Relaxed crystal structures

C2HN7O6 (P21/c), relaxed in r2SCAN+rVV10:
{"group": "P2_1/c", "cell": {"a": 5.827, "b": 21.364, "c": 7.635, "beta": 130.02}, "sites": [["C", "4e", 0.0761, 0.1132, 0.1858], ["C", "4e", 0.156, 0.1724, 0.3114], ["H", "4e", 0.4333, 0.7213, 0.3755], ["N", "4e", 0.0233, 0.5619, 0.2274], ["N", "4e", 0.0352, 0.7062, 0.1841], ["N", "4e", 0.1169, 0.2452, 0.9454], ["N", "4e", 0.1889, 0.6193, 0.5743], ["N", "4e", 0.3444, 0.0858, 0.2181], ["N", "4e", 0.388, 0.2484, 0.5136], ["N", "4e", 0.4263, 0.198, 0.4367], ["O", "4e", 0.0808, 0.068, 0.4683], ["O", "4e", 0.1735, 0.5898, 0.7009], ["O", "4e", 0.1864, 0.5217, 0.3638], ["O", "4e", 0.3928, 0.6521, 0.6235], ["O", "4e", 0.4336, 0.1179, 0.1417], ["O", "4e", 0.4397, 0.0361, 0.314]]}

LaC2IO6 (C2/c), relaxed in r2SCAN+rVV10:
{"group": "C2/c", "cell": {"a": 9.811, "b": 9.18, "c": 7.996, "beta": 124.06}, "sites": [["La", "4e", 0, 0.0683, 0.25], ["C", "8f", 0.2405, 0.3577, 0.2201], ["I", "4e", 0, 0.6053, 0.25], ["O", "8f", 0.1366, 0.087, 0.6165], ["O", "8f", 0.1475, 0.2627, 0.2145], ["O", "8f", 0.2262, 0.4111, 0.0576]]}

C8O4Se2 (Pnnm), relaxed in r2SCAN+rVV10:
{"group": "Pnnm", "cell": {"a": 3.98, "b": 8.843, "c": 11.54}, "sites": [["C", "8h", 0.0893, 0.0669, 0.1185], ["C", "8h", 0.1002, 0.0745, 0.248], ["O", "8h", 0.2152, 0.1571, 0.3205], ["Se", "4g", 0.2545, 0.1902, 0]]}

LaC2IO6 (C2/c), relaxed in r2SCAN+rVV10:
{"group": "C2/c", "cell": {"a": 18.615, "b": 5.667, "c": 5.647, "beta": 92}, "sites": [["La", "4e", 0, 0.256, 0.25], ["I", "4d", 0.25, 0.25, 0.5], ["C", "8f", 0.1021, 0.7643, 0.2571], ["O", "8f", 0.0625, 0.8836, 0.4024], ["O", "8f", 0.0718, 0.6108, 0.1146], ["O", "8f", 0.1681, 0.8084, 0.2652]]}
